Relaxed structures: R-3m Bi(0001) on I4/mmm WSi2(110)

1 cell of Bi(0001) on 1 of WSi2(110), with [11-20] along [1-11]; the film is strained by +0.1% and −0.5% in the plane and +0.4% along its normal. The learned potential PET-MAD placed the film on the substrate, for up to three pairs of terminations. DFT then relaxed up to 6 Å on each side of the interface, with the rest of the substrate held and the rest of the film rigid, and the same atoms of each slab alone.

The interface (Bi6Si12W6), relaxed in r2SCAN+rVV10:
24
Lattice="4.508 0 0 -2.2313 3.917 0 0 0 38.4" pbc="T T F"
Si 3.411 0.643 7.312
Si -1.134 3.282 7.312
W 1.142 1.959 7.471
Si 2.262 1.307 9.596
Si 0.017 2.612 9.594
W 0.001 0.002 9.669
Si 3.393 0.648 11.873
W 1.138 1.959 11.873
Si -1.117 3.269 11.873
W 0 0 14.131
Si 2.255 1.31 14.134
Si 0.023 2.607 14.135
Si 3.388 0.651 16.417
W 1.14 1.958 16.381
Si -1.11 3.266 16.418
W 0 0 18.595
Si 2.233 1.323 18.691
Si 0.042 2.597 18.679
Bi 4.499 0.014 21.405
Bi 0.049 2.6 22.99
Bi 2.254 1.322 25.381
Bi -2.2 3.91 26.997
Bi 0.051 2.606 29.548
Bi 2.304 1.295 31.153

The strained slab of R-3m Bi(0001) alone (Bi6), relaxed in r2SCAN+rVV10:
6
Lattice="4.508 0 0 -2.2313 3.917 0 0 0 23.04" pbc="T T F"
Bi 4.475 0.037 6.566
Bi -0.007 2.642 8.19
Bi 2.269 1.315 10.698
Bi 0.021 0.002 12.309
Bi 0.041 2.615 14.859
Bi 2.294 1.304 16.464
